Relaxed structures from a DFT study of S on O's site in ZrO2 (P21/c)

They can include metastable forms and reference structures, such as a clean host or a free molecule. Learned potentials proposed many of the starting structures, and made any amorphous part.

A periodic cell (O95SZr48, charge +2), relaxed in HSE06:
144
Lattice="-4.2653 -10.3944 -5.2491 4.2653 -10.3944 5.2491 -11.1837 5.1972 5.2491" pbc="T T T"
Zr -3.355 -10.169 -3.701
O -4.937 -9.042 -2.747
O -4.478 -11.719 -2.508
O -4.479 -6.513 -2.507
O -7.74 -9.472 -1.862
O -2.629 -14.722 -1.817
O -2.625 -9.508 -1.817
O -2.609 -4.32 -1.819
Zr -6.039 -10.598 -1.535
Zr -6.054 -5.408 -1.526
Zr -3.826 -13.211 -1.105
Zr -8.953 -8.009 -1.097
Zr -3.828 -8.005 -1.096
O -2.089 -17.353 -0.828
O -7.232 -12.065 -0.764
O -2.113 -12.131 -0.811
O -12.42 -6.895 -0.787
O -7.268 -6.869 -0.766
O -2.118 -6.897 -0.8
O -0.217 -19.52 -0.108
O -0.236 -14.351 -0.108
O -5.392 -14.337 -0.113
O -10.527 -9.111 -0.109
O -5.388 -9.127 -0.123
O -0.299 -9.114 -0.119
O -10.541 -3.934 -0.114
O -5.37 -3.93 -0.127
O -0.229 -3.92 -0.125
O -4.906 -11.658 0.122
O -10.082 -6.456 0.123
O -4.925 -6.455 0.11
O -3.073 -13.896 0.792
O -8.191 -8.704 0.783
O -3.077 -8.658 0.807
O -13.35 -3.479 0.799
O -8.18 -3.536 0.771
O -3.046 -3.459 0.768
Zr -1.348 -17.964 1.104
Zr -6.476 -12.772 1.109
Zr -1.395 -12.791 1.107
Zr -11.639 -7.578 1.093
Zr -6.492 -7.569 1.102
Zr -1.383 -7.522 1.09
Zr -11.629 -2.394 1.109
Zr -6.474 -2.401 1.079
Zr -1.332 -2.378 1.087
Zr -4.266 -15.387 1.527
Zr -9.395 -10.166 1.528
Zr -4.256 -10.168 1.518
Zr 0.623 -10.104 1.494
Zr -9.397 -4.985 1.538
Zr -4.232 -4.965 1.499
Zr 0.891 -4.975 1.531
Zr -4.246 0.212 1.522
Zr 0.905 -15.384 1.553
O -2.555 -16.504 1.83
O -2.533 -11.269 1.826
O -12.835 -6.083 1.831
O -2.533 -6.045 1.82
O -2.532 -0.895 1.814
O -7.703 -11.289 1.858
O -7.713 -6.137 1.914
O -7.659 -0.928 1.851
O -5.833 -14.267 2.515
O -0.666 -14.239 2.508
O -10.989 -9.082 2.518
O -5.823 -9.05 2.509
O -0.763 -9.001 2.536
O -10.966 -3.889 2.519
O -5.814 -3.869 2.493
O -0.678 -3.847 2.499
O -5.819 1.327 2.509
O -5.384 -16.927 2.742
O -10.517 -11.751 2.746
O -5.364 -11.736 2.742
O -0.214 -11.692 2.727
O -5.331 -6.512 2.718
O -0.208 -6.519 2.741
O -10.501 -1.363 2.747
O -5.337 -1.339 2.74
O -10.516 -6.567 2.765
O 1.656 -9.622 3.292
O -8.693 -14.723 3.406
O -3.488 -14.692 3.395
O -3.509 -9.527 3.426
O -8.631 -9.442 3.449
O -8.606 -4.252 3.394
O -3.484 -4.289 3.404
O -8.613 0.879 3.431
Zr -6.949 -15.811 3.721
Zr -12.111 -10.639 3.717
Zr -6.927 -10.632 3.706
Zr -12.113 -5.429 3.708
Zr -1.773 -5.406 3.728
Zr -6.839 -5.305 3.678
Zr -12.083 -0.232 3.731
Zr -6.897 -0.218 3.743
Zr -1.82 -10.622 3.753
Zr 0.47 -13.197 4.133
Zr -9.962 -8.082 4.147
Zr -4.659 -7.996 4.124
Zr 0.459 -8.033 4.142
Zr -9.821 -13.193 4.153
Zr -4.703 -13.236 4.151
Zr -9.836 -2.798 4.164
Zr -4.639 -2.783 4.152
Zr -9.828 2.36 4.17
O 2.208 -12.102 4.352
O -2.959 -6.913 4.441
O -8.129 -12.099 4.459
O -2.998 -12.107 4.467
O -8.119 -1.713 4.462
O -8.224 -6.85 4.564
O -6.25 -9.154 5.127
O -1.11 -9.143 5.138
O -6.175 -3.864 5.11
O -5.756 -6.513 5.322
O -10.963 -11.664 5.376
O -5.796 -11.672 5.369
O -0.654 -11.669 5.357
O -11.032 -6.465 5.368
O -0.636 -6.489 5.363
O -10.978 -1.241 5.358
O -5.796 -1.23 5.377
O -10.945 3.953 5.38
S -8.352 -5.67 5.751
O -3.938 -8.705 6.038
O 1.249 -8.738 5.976
O -9.094 1.72 6.047
O -9.089 -8.608 6.112
O -3.905 -3.502 6.056
O -9.216 -3.341 6.135
Zr -7.211 -7.817 6.353
Zr -2.228 -7.589 6.351
Zr -7.397 -2.358 6.35
Zr -5.137 -4.976 6.742
Zr -5.057 -10.248 6.787
O -8.556 -11.27 7.072
O -3.462 -6.117 7.085
O -8.553 -0.843 7.066
O -6.764 -3.908 7.726
O -6.643 -9.143 7.779
O -6.421 -6.58 7.971
Zr -7.769 -5.346 9.068

A periodic cell (O95SZr48), relaxed in HSE06:
144
Lattice="-4.2653 -10.3944 -5.2491 4.2653 -10.3944 5.2491 -11.1837 5.1972 5.2491" pbc="T T T"
Zr -3.345 -10.167 -3.723
O -4.938 -9.086 -2.764
O -4.475 -11.749 -2.503
O -4.522 -6.584 -2.531
O -7.76 -9.521 -1.855
O -2.618 -14.709 -1.822
O -2.622 -9.534 -1.812
O -2.826 -4.564 -1.736
Zr -6.039 -10.616 -1.549
Zr -6.094 -5.479 -1.538
Zr -3.813 -13.218 -1.095
Zr -8.972 -8.032 -1.104
Zr -3.813 -8.03 -1.1
O -2.084 -17.308 -0.817
O -7.234 -12.105 -0.828
O -2.091 -12.113 -0.802
O -2.06 -6.99 -0.82
O -12.403 -6.9 -0.804
O -7.26 -6.943 -0.793
O -0.178 -19.452 -0.132
O -5.387 -14.34 -0.124
O -0.236 -14.32 -0.112
O -10.536 -9.123 -0.12
O -5.389 -9.148 -0.128
O -0.22 -9.15 -0.109
O -5.494 -4.013 -0.082
O -0.191 -4.008 -0.064
O -10.536 -3.931 -0.115
O -4.919 -11.663 0.115
O -10.068 -6.46 0.12
O -4.919 -6.493 0.111
O -3.07 -13.88 0.802
O -8.206 -8.689 0.799
O -3.065 -8.683 0.807
O -13.332 -3.457 0.812
O -8.238 -3.464 0.825
O -3.121 -3.452 0.79
Zr -1.342 -17.975 1.084
Zr -6.488 -12.763 1.091
Zr -1.353 -12.769 1.08
Zr -11.646 -7.576 1.094
Zr -6.494 -7.581 1.105
Zr -1.335 -7.599 1.101
Zr -11.611 -2.37 1.116
Zr -6.526 -2.38 1.123
Zr -1.334 -2.434 1.124
Zr -4.27 -15.375 1.524
Zr 0.892 -15.392 1.543
Zr -9.397 -10.172 1.536
Zr -4.259 -10.178 1.523
Zr 0.942 -10.169 1.502
Zr -9.406 -4.987 1.537
Zr -4.257 -4.993 1.53
Zr 0.91 -4.995 1.526
Zr -4.247 0.2 1.508
O -2.571 -16.504 1.817
O -7.682 -11.276 1.83
O -2.553 -11.274 1.813
O -12.817 -6.067 1.827
O -7.683 -6.075 1.822
O -2.526 -6.079 1.804
O -7.693 -0.867 1.823
O -2.518 -0.897 1.751
O -0.765 -14.288 2.499
O -5.829 -14.245 2.502
O -5.83 -9.054 2.511
O -0.654 -9.068 2.514
O -10.966 -9.044 2.511
O -10.97 -3.857 2.516
O -5.827 -3.857 2.516
O -0.683 -3.875 2.512
O -5.819 1.33 2.497
O -5.365 -16.937 2.746
O -0.255 -11.761 2.723
O -10.496 -11.694 2.745
O -5.357 -11.724 2.746
O -5.362 -6.531 2.738
O -0.206 -6.539 2.742
O -5.363 -1.328 2.728
O -10.503 -6.532 2.751
O -10.525 -1.325 2.754
O -8.635 -14.686 3.417
O -3.529 -14.736 3.433
O -8.654 -9.525 3.449
O -3.509 -9.515 3.427
O 1.688 -9.522 3.42
O -3.499 -4.322 3.416
O -8.647 0.917 3.431
O -8.662 -4.331 3.457
Zr -6.937 -15.809 3.726
Zr -12.073 -10.595 3.725
Zr -6.91 -10.587 3.73
Zr -1.799 -10.613 3.706
Zr -12.074 -5.418 3.727
Zr -6.941 -5.421 3.739
Zr -1.784 -5.427 3.718
Zr -12.13 -0.226 3.74
Zr -6.94 -0.194 3.71
S 2.452 -12.502 3.877
Zr 0.212 -13.318 4.124
Zr 0.463 -8.023 4.146
Zr -4.691 -2.812 4.132
Zr -4.7 -13.214 4.15
Zr -9.773 -13.145 4.152
Zr -9.835 -8.01 4.163
Zr -4.705 -8.005 4.16
Zr -9.852 -2.801 4.155
Zr -9.883 2.409 4.16
O -2.969 -12.135 4.44
O -8.095 -6.97 4.425
O -2.973 -6.922 4.438
O -8.12 -1.706 4.422
O -8.088 -12.087 4.463
O -1.108 -9.154 5.127
O -6.272 -9.116 5.149
O -6.257 -3.922 5.118
O -0.663 -11.701 5.347
O -10.945 -11.639 5.365
O -5.785 -11.644 5.375
O -10.939 -6.459 5.369
O -5.785 -6.455 5.352
O -0.65 -6.476 5.361
O -10.965 -1.285 5.369
O -5.795 -1.244 5.353
O -10.947 3.986 5.388
O -3.937 -8.672 6.048
O 1.218 -8.697 6.027
O -3.924 -3.465 6.021
O -9.128 -8.628 6.126
O -9.134 -3.373 6.073
O -9.101 1.741 6.056
Zr -2.22 -7.583 6.342
Zr -7.369 -2.341 6.313
Zr -7.403 -7.532 6.397
Zr -5.096 -4.977 6.733
Zr -5.149 -10.149 6.788
O -8.391 -5.804 6.832
O -3.383 -6.056 7.048
O -8.551 -11.245 7.055
O -8.533 -0.841 7.055
O -6.632 -3.777 7.718
O -6.697 -9.054 7.77
O -6.144 -6.464 7.963
Zr -7.653 -5.187 8.879

A periodic cell (O95SZr48, charge -1, net moment 1 μB), relaxed in HSE06:
144
Lattice="-4.2653 -10.3944 -5.2491 4.2653 -10.3944 5.2491 -11.1837 5.1972 5.2491" pbc="T T T"
Zr -3.352 -10.17 -3.722
O -4.944 -9.088 -2.761
O -4.481 -11.751 -2.507
O -4.495 -6.588 -2.536
O -7.76 -9.524 -1.85
O -2.621 -14.708 -1.824
O -2.627 -9.542 -1.814
O -2.769 -4.584 -1.781
Zr -6.042 -10.62 -1.548
Zr -6.039 -5.435 -1.526
Zr -3.814 -13.218 -1.094
Zr -8.949 -8.022 -1.103
Zr -3.813 -8.028 -1.099
O -2.087 -17.305 -0.814
O -7.236 -12.109 -0.825
O -2.093 -12.113 -0.804
O -2.05 -7.007 -0.823
O -12.405 -6.903 -0.804
O -7.241 -6.942 -0.789
O -0.185 -19.461 -0.125
O -5.39 -14.337 -0.124
O -0.229 -14.32 -0.129
O -5.389 -9.152 -0.127
O -0.223 -9.159 -0.106
O -10.529 -9.12 -0.124
O -0.195 -4.01 -0.069
O -10.547 -3.937 -0.119
O -5.634 -4.001 0.016
O -4.922 -11.665 0.113
O -10.067 -6.457 0.119
O -4.896 -6.508 0.125
O -3.073 -13.88 0.796
O -8.208 -8.683 0.805
O -3.063 -8.692 0.806
O -13.336 -3.462 0.811
O -3.131 -3.492 0.79
O -8.28 -3.431 0.851
Zr -1.348 -17.967 1.094
Zr -6.486 -12.768 1.093
Zr -1.346 -12.768 1.089
Zr -11.646 -7.576 1.088
Zr -6.497 -7.571 1.099
Zr -1.34 -7.597 1.102
Zr -11.604 -2.379 1.107
Zr -6.51 -2.381 1.125
Zr -1.352 -2.437 1.113
Zr -4.255 -15.373 1.536
Zr 0.904 -15.393 1.537
Zr -9.4 -10.173 1.531
Zr -4.262 -10.178 1.526
Zr 0.929 -10.182 1.512
Zr -9.404 -4.981 1.538
Zr -4.283 -5.001 1.545
Zr 0.902 -4.994 1.524
Zr -4.259 0.2 1.502
O -2.569 -16.51 1.823
O -7.682 -11.273 1.822
O -2.575 -11.286 1.817
O -12.821 -6.071 1.823
O -7.686 -6.067 1.83
O -2.536 -6.089 1.815
O -7.699 -0.854 1.836
O -2.531 -0.908 1.754
O -0.79 -14.303 2.456
O -5.835 -14.25 2.501
O -5.834 -9.055 2.51
O -0.657 -9.064 2.515
O -10.968 -9.047 2.502
O -10.977 -3.863 2.519
O -0.689 -3.876 2.508
O -5.819 1.332 2.495
O -5.836 -3.856 2.565
O -5.364 -16.937 2.748
O -0.278 -11.757 2.709
O -10.499 -11.696 2.744
O -5.364 -11.728 2.745
O -10.509 -6.536 2.746
O -5.371 -6.534 2.747
O -0.207 -6.535 2.745
O -10.513 -1.335 2.749
O -5.362 -1.329 2.74
O -8.642 -14.695 3.422
O -3.526 -14.716 3.431
O -8.659 -9.532 3.447
O -3.512 -9.511 3.427
O 1.685 -9.518 3.422
O -3.501 -4.322 3.426
O -8.651 0.917 3.44
O -8.673 -4.34 3.472
Zr -6.936 -15.812 3.725
Zr -12.075 -10.595 3.725
Zr -6.913 -10.59 3.727
Zr -1.794 -10.626 3.709
Zr -12.077 -5.422 3.726
Zr -1.788 -5.427 3.72
Zr -12.129 -0.231 3.72
Zr -6.944 -0.194 3.71
Zr -6.947 -5.418 3.751
S 2.411 -12.5 3.876
Zr 0.46 -8.022 4.146
Zr -4.699 -2.814 4.145
Zr 0.185 -13.395 4.158
Zr -9.782 -13.151 4.155
Zr -4.697 -13.217 4.155
Zr -9.836 -8.011 4.156
Zr -4.706 -8.011 4.162
Zr -9.857 -2.804 4.161
Zr -9.891 2.405 4.161
O -8.088 -12.102 4.446
O -2.981 -12.126 4.447
O -8.095 -6.975 4.425
O -2.978 -6.918 4.444
O -8.121 -1.712 4.427
O -6.273 -9.116 5.144
O -1.114 -9.138 5.123
O -6.266 -3.924 5.141
O -0.681 -11.666 5.359
O -10.946 -11.645 5.359
O -5.794 -11.638 5.369
O -10.933 -6.464 5.361
O -5.788 -6.455 5.359
O -0.651 -6.471 5.363
O -10.961 -1.29 5.375
O -5.8 -1.247 5.359
O -10.955 3.979 5.388
O 1.215 -8.699 6.028
O -3.929 -3.465 6.033
O -3.939 -8.669 6.051
O -9.123 -8.628 6.111
O -9.141 -3.376 6.081
O -9.104 1.74 6.057
Zr -2.218 -7.581 6.342
Zr -7.379 -2.347 6.321
Zr -7.408 -7.536 6.401
Zr -5.103 -4.979 6.744
Zr -5.145 -10.155 6.787
O -8.395 -5.807 6.835
O -8.533 -11.256 7.026
O -3.387 -6.057 7.05
O -8.538 -0.84 7.056
O -6.641 -3.779 7.731
O -6.686 -9.055 7.763
O -6.148 -6.466 7.969
Zr -7.664 -5.205 8.892

A periodic cell (O95SZr48, charge +2), relaxed in DD-r2SCAN (20.6% exact exchange):
144
Lattice="-4.2734 -10.3983 -5.2344 4.2734 -10.3983 5.2344 -11.1317 5.1992 5.2344" pbc="T T T"
Zr -3.362 -10.177 -3.693
O -4.941 -9.042 -2.736
O -4.469 -11.726 -2.508
O -4.47 -6.518 -2.507
O -2.648 -14.754 -1.79
O -7.741 -9.497 -1.84
O -2.646 -9.538 -1.79
O -2.628 -4.346 -1.794
Zr -6.027 -10.596 -1.532
Zr -6.041 -5.404 -1.524
Zr -3.821 -13.21 -1.103
Zr -8.935 -8.007 -1.094
Zr -3.823 -8.002 -1.095
O -2.067 -17.382 -0.849
O -2.091 -12.164 -0.833
O -7.198 -12.092 -0.783
O -12.369 -6.922 -0.805
O -7.236 -6.891 -0.783
O -2.097 -6.927 -0.82
O -0.224 -19.529 -0.103
O -0.243 -14.355 -0.102
O -5.385 -14.344 -0.108
O -10.506 -9.117 -0.102
O -5.38 -9.132 -0.119
O -0.309 -9.118 -0.114
O -10.52 -3.937 -0.108
O -5.361 -3.933 -0.124
O -0.237 -3.923 -0.119
O -4.885 -11.658 0.114
O -10.045 -6.456 0.117
O -4.904 -6.453 0.103
O -3.083 -13.872 0.811
O -8.179 -8.688 0.794
O -3.087 -8.632 0.828
O -13.327 -3.454 0.818
O -8.168 -3.518 0.784
O -3.052 -3.434 0.784
Zr -1.338 -17.975 1.099
Zr -6.453 -12.781 1.106
Zr -1.387 -12.8 1.104
Zr -11.602 -7.584 1.091
Zr -6.468 -7.578 1.096
Zr -1.375 -7.528 1.087
Zr -11.592 -2.398 1.105
Zr -6.451 -2.406 1.076
Zr -1.323 -2.384 1.084
Zr -4.251 -15.397 1.52
Zr 0.908 -15.394 1.547
Zr -9.365 -10.173 1.523
Zr -4.24 -10.177 1.512
Zr 0.62 -10.11 1.492
Zr -9.368 -4.991 1.534
Zr -4.215 -4.97 1.492
Zr 0.893 -4.982 1.525
Zr -4.23 0.208 1.517
O -2.523 -16.485 1.8
O -7.659 -11.271 1.835
O -2.498 -11.241 1.795
O -12.774 -6.058 1.803
O -2.498 -6.018 1.79
O -7.613 -0.902 1.822
O -2.501 -0.871 1.786
O -7.675 -6.127 1.898
O -5.816 -14.27 2.513
O -0.662 -14.242 2.504
O -10.954 -9.081 2.518
O -5.805 -9.05 2.506
O -0.761 -9.002 2.537
O -10.934 -3.887 2.518
O -5.793 -3.866 2.488
O -0.673 -3.846 2.498
O -5.8 1.332 2.507
O -5.352 -16.934 2.727
O -10.469 -11.755 2.731
O -5.331 -11.741 2.726
O -0.201 -11.7 2.716
O -5.301 -6.515 2.704
O -0.191 -6.523 2.726
O -10.454 -1.364 2.732
O -5.306 -1.341 2.727
O -10.47 -6.568 2.752
O 1.652 -9.637 3.295
O -8.674 -14.752 3.417
O -3.483 -14.721 3.402
O -3.509 -9.559 3.439
O -8.581 -4.269 3.396
O -3.479 -4.314 3.414
O -8.592 0.857 3.441
O -8.602 -9.453 3.455
Zr -6.915 -15.811 3.711
Zr -12.062 -10.636 3.707
Zr -6.891 -10.63 3.695
Zr -1.802 -10.621 3.745
Zr -12.066 -5.425 3.698
Zr -1.753 -5.402 3.716
Zr -6.806 -5.303 3.669
Zr -12.035 -0.226 3.722
Zr -6.863 -0.212 3.732
Zr -9.78 -13.192 4.139
Zr -4.675 -13.236 4.137
Zr 0.483 -13.195 4.12
Zr -9.922 -8.075 4.139
Zr -4.631 -7.994 4.109
Zr 0.473 -8.028 4.127
Zr -4.613 -2.778 4.139
Zr -9.795 -2.794 4.152
Zr -9.785 2.368 4.158
O 2.233 -12.127 4.319
O -8.075 -12.123 4.426
O -2.954 -12.138 4.43
O -2.916 -6.94 4.404
O -8.065 -1.734 4.43
O -8.187 -6.843 4.557
O -6.22 -9.159 5.117
O -1.096 -9.148 5.129
O -6.144 -3.866 5.098
O -5.752 -11.674 5.347
O -0.626 -11.671 5.337
O -10.977 -6.463 5.348
O -5.717 -6.513 5.3
O -0.608 -6.488 5.34
O -10.92 -1.238 5.336
O -10.904 -11.664 5.353
O -5.752 -1.229 5.355
O -10.887 3.956 5.357
S -8.304 -5.676 5.754
O -3.924 -8.682 6.042
O 1.251 -8.717 5.976
O -9.052 -8.595 6.112
O -3.889 -3.48 6.06
O -9.184 -3.324 6.132
O -9.064 1.747 6.053
Zr -7.169 -7.821 6.343
Zr -2.196 -7.597 6.333
Zr -7.353 -2.364 6.33
Zr -5.099 -4.984 6.723
Zr -5.021 -10.255 6.767
O -8.487 -11.249 7.032
O -3.407 -6.094 7.044
O -8.484 -0.818 7.025
O -6.725 -3.907 7.706
O -6.602 -9.142 7.766
O -6.354 -6.579 7.943
Zr -7.713 -5.346 9.041

A periodic cell (O95SZr48), relaxed in DD-r2SCAN (20.6% exact exchange):
144
Lattice="-4.2734 -10.3983 -5.2344 4.2734 -10.3983 5.2344 -11.1317 5.1992 5.2344" pbc="T T T"
Zr -3.352 -10.178 -3.712
O -4.942 -9.087 -2.749
O -4.466 -11.757 -2.504
O -4.513 -6.589 -2.53
O -2.637 -14.743 -1.795
O -2.641 -9.566 -1.784
O -7.762 -9.549 -1.829
O -2.84 -4.584 -1.712
Zr -6.027 -10.617 -1.543
Zr -6.082 -5.477 -1.532
Zr -3.808 -13.22 -1.092
Zr -8.953 -8.031 -1.1
Zr -3.807 -8.028 -1.097
O -2.064 -17.342 -0.837
O -7.199 -12.136 -0.845
O -2.071 -12.146 -0.822
O -7.225 -6.971 -0.811
O -2.04 -7.017 -0.84
O -12.353 -6.929 -0.821
O -0.186 -19.465 -0.124
O -5.38 -14.349 -0.116
O -0.244 -14.331 -0.104
O -5.382 -9.153 -0.12
O -0.227 -9.158 -0.101
O -10.513 -9.131 -0.113
O -5.485 -4.016 -0.074
O -0.197 -4.013 -0.058
O -10.514 -3.937 -0.107
O -4.898 -11.666 0.108
O -10.032 -6.462 0.113
O -4.899 -6.494 0.105
O -3.077 -13.862 0.821
O -8.198 -8.669 0.818
O -3.072 -8.661 0.826
O -13.31 -3.435 0.833
O -8.23 -3.443 0.845
O -3.122 -3.434 0.805
Zr -1.334 -17.989 1.082
Zr -6.464 -12.775 1.09
Zr -1.346 -12.78 1.077
Zr -11.608 -7.585 1.093
Zr -6.472 -7.59 1.103
Zr -1.326 -7.608 1.098
Zr -11.575 -2.378 1.114
Zr -6.504 -2.388 1.123
Zr -1.326 -2.44 1.121
Zr -4.254 -15.388 1.52
Zr 0.893 -15.404 1.539
Zr -9.367 -10.183 1.531
Zr -4.244 -10.187 1.518
Zr 0.946 -10.183 1.499
Zr -9.375 -4.996 1.533
Zr -4.241 -5.002 1.526
Zr 0.911 -5.003 1.522
Zr -4.231 0.193 1.504
O -2.49 -0.878 1.729
O -2.54 -16.487 1.792
O -7.636 -11.257 1.805
O -2.523 -11.254 1.786
O -7.639 -6.055 1.799
O -2.495 -6.058 1.778
O -12.756 -6.045 1.8
O -7.646 -0.846 1.799
O -5.81 -14.25 2.503
O -0.76 -14.29 2.499
O -5.811 -9.057 2.511
O -0.649 -9.071 2.514
O -10.933 -9.048 2.511
O -10.937 -3.858 2.517
O -5.809 -3.859 2.516
O -0.679 -3.874 2.512
O -5.8 1.33 2.497
O -5.332 -16.948 2.732
O -0.24 -11.766 2.709
O -10.45 -11.704 2.732
O -5.325 -11.732 2.733
O -10.458 -6.539 2.737
O -5.33 -6.537 2.725
O -0.189 -6.545 2.728
O -10.478 -1.33 2.742
O -5.331 -1.334 2.717
O -3.524 -14.767 3.445
O -8.616 -14.718 3.43
O 1.682 -9.553 3.428
O -3.505 -9.545 3.439
O -3.493 -4.349 3.427
O -8.625 0.889 3.445
O -8.634 -9.555 3.459
O -8.643 -4.359 3.47
Zr -6.902 -15.811 3.716
Zr -12.024 -10.596 3.715
Zr -6.877 -10.588 3.721
Zr -1.78 -10.613 3.697
Zr -12.025 -5.416 3.717
Zr -6.909 -5.42 3.732
Zr -1.764 -5.426 3.709
Zr -12.082 -0.221 3.73
Zr -6.905 -0.193 3.702
S 2.466 -12.52 3.846
Zr 0.224 -13.317 4.115
Zr -4.673 -13.215 4.139
Zr -9.733 -13.148 4.141
Zr -4.678 -8.005 4.149
Zr 0.476 -8.023 4.133
Zr -9.81 -2.799 4.144
Zr -4.663 -2.81 4.121
Zr -9.837 2.411 4.148
Zr -9.792 -8.011 4.151
O -2.926 -12.167 4.407
O -8.03 -12.121 4.43
O -8.04 -6.998 4.395
O -2.931 -6.951 4.405
O -8.062 -1.737 4.389
O -1.092 -9.161 5.119
O -6.243 -9.122 5.142
O -6.226 -3.927 5.111
O -0.637 -11.703 5.329
O -10.887 -11.643 5.345
O -10.882 -6.462 5.348
O -5.742 -6.458 5.332
O -0.621 -6.478 5.339
O -10.908 -1.283 5.348
O -5.752 -1.246 5.333
O -5.741 -11.648 5.354
O -10.892 3.987 5.365
O 1.22 -8.679 6.03
O -3.908 -3.443 6.027
O -3.92 -8.653 6.052
O -9.093 -8.616 6.122
O -9.103 -3.354 6.079
O -9.072 1.767 6.064
Zr -2.188 -7.593 6.325
Zr -7.325 -2.351 6.297
Zr -7.358 -7.545 6.38
Zr -5.056 -4.985 6.715
Zr -5.11 -10.161 6.769
O -8.326 -5.792 6.791
O -8.485 -11.226 7.018
O -3.329 -6.036 7.008
O -8.463 -0.817 7.012
O -6.589 -3.778 7.704
O -6.649 -9.062 7.753
O -6.092 -6.473 7.936
Zr -7.6 -5.192 8.86

A periodic cell (O95SZr48, charge -1, net moment 1 μB), relaxed in DD-r2SCAN (20.6% exact exchange):
144
Lattice="-4.2734 -10.3983 -5.2344 4.2734 -10.3983 5.2344 -11.1317 5.1992 5.2344" pbc="T T T"
Zr -3.356 -10.181 -3.713
O -4.946 -9.09 -2.748
O -4.47 -11.758 -2.51
O -4.485 -6.593 -2.536
O -2.637 -14.742 -1.8
O -7.758 -9.55 -1.827
O -2.643 -9.573 -1.789
O -2.775 -4.606 -1.765
Zr -6.027 -10.62 -1.544
Zr -6.024 -5.432 -1.521
Zr -3.807 -13.221 -1.095
Zr -8.927 -8.02 -1.102
Zr -3.804 -8.027 -1.098
O -2.064 -17.338 -0.836
O -7.2 -12.139 -0.843
O -2.071 -12.145 -0.827
O -7.204 -6.966 -0.806
O -2.027 -7.036 -0.846
O -12.353 -6.932 -0.824
O -0.19 -19.475 -0.119
O -5.381 -14.346 -0.119
O -0.233 -14.331 -0.126
O -5.38 -9.157 -0.122
O -0.227 -9.168 -0.099
O -10.504 -9.128 -0.118
O -0.198 -4.015 -0.065
O -10.521 -3.943 -0.113
O -5.625 -4.011 0.025
O -4.899 -11.667 0.104
O -10.028 -6.46 0.11
O -4.872 -6.507 0.118
O -3.078 -13.863 0.81
O -8.197 -8.663 0.822
O -3.065 -8.671 0.822
O -3.129 -3.477 0.804
O -13.311 -3.441 0.83
O -8.268 -3.412 0.869
Zr -1.337 -17.981 1.09
Zr -6.46 -12.779 1.09
Zr -1.337 -12.779 1.083
Zr -11.605 -7.586 1.085
Zr -6.471 -7.58 1.096
Zr -1.328 -7.607 1.097
Zr -11.565 -2.388 1.104
Zr -6.488 -2.389 1.125
Zr -1.343 -2.444 1.106
Zr -4.236 -15.386 1.529
Zr 0.909 -15.405 1.529
Zr -9.366 -10.184 1.524
Zr -4.244 -10.187 1.519
Zr 0.935 -10.198 1.507
Zr -9.37 -4.99 1.532
Zr -4.265 -5.009 1.542
Zr 0.907 -5.003 1.517
Zr -4.241 0.193 1.496
O -2.501 -0.891 1.73
O -2.538 -16.496 1.797
O -7.633 -11.254 1.795
O -2.543 -11.268 1.789
O -2.505 -6.071 1.789
O -12.757 -6.048 1.794
O -7.639 -6.049 1.807
O -7.65 -0.833 1.811
O -0.782 -14.307 2.447
O -5.813 -14.255 2.5
O -10.931 -9.051 2.499
O -5.813 -9.058 2.508
O -0.65 -9.067 2.512
O -10.941 -3.865 2.517
O -0.683 -3.875 2.505
O -5.797 1.333 2.494
O -5.815 -3.856 2.565
O -5.329 -16.947 2.732
O -0.262 -11.761 2.692
O -10.451 -11.706 2.73
O -5.33 -11.736 2.73
O -10.46 -6.543 2.73
O -5.338 -6.54 2.734
O -0.187 -6.542 2.729
O -10.463 -1.341 2.734
O -5.327 -1.334 2.728
O -8.62 -14.728 3.434
O -3.516 -14.746 3.44
O -3.504 -9.54 3.437
O 1.681 -9.548 3.428
O -3.493 -4.349 3.437
O -8.636 -9.563 3.455
O -8.651 -4.368 3.483
O -8.626 0.888 3.453
Zr -6.899 -15.814 3.713
Zr -12.023 -10.596 3.712
Zr -6.877 -10.591 3.717
Zr -1.772 -10.626 3.698
Zr -12.025 -5.42 3.714
Zr -6.912 -5.418 3.745
Zr -1.765 -5.426 3.709
Zr -12.077 -0.227 3.708
Zr -6.906 -0.193 3.702
S 2.43 -12.52 3.843
Zr 0.198 -13.396 4.146
Zr -9.739 -13.154 4.142
Zr -4.667 -13.219 4.142
Zr -9.79 -8.012 4.141
Zr -4.677 -8.011 4.149
Zr 0.476 -8.023 4.131
Zr -9.812 -2.803 4.149
Zr -4.669 -2.811 4.134
Zr -9.843 2.407 4.147
O -2.937 -12.157 4.414
O -8.026 -12.137 4.41
O -8.037 -7.003 4.393
O -2.934 -6.946 4.41
O -8.06 -1.744 4.393
O -6.241 -9.122 5.136
O -1.096 -9.144 5.113
O -6.232 -3.93 5.134
O -0.657 -11.668 5.342
O -10.886 -11.65 5.337
O -5.748 -11.642 5.347
O -10.874 -6.468 5.337
O -5.743 -6.458 5.339
O -0.619 -6.473 5.34
O -5.755 -1.248 5.338
O -10.902 -1.289 5.352
O -10.897 3.98 5.364
O 1.221 -8.684 6.027
O -3.91 -3.442 6.038
O -3.919 -8.651 6.054
O -9.086 -8.617 6.104
O -9.107 -3.358 6.086
O -9.071 1.765 6.063
Zr -2.184 -7.592 6.323
Zr -7.332 -2.357 6.304
Zr -7.361 -7.548 6.384
Zr -5.062 -4.987 6.724
Zr -5.104 -10.167 6.766
O -8.328 -5.795 6.791
O -8.461 -11.237 6.983
O -3.331 -6.037 7.009
O -8.466 -0.816 7.011
O -6.636 -9.063 7.745
O -6.595 -3.781 7.716
O -6.094 -6.475 7.941
Zr -7.61 -5.209 8.87
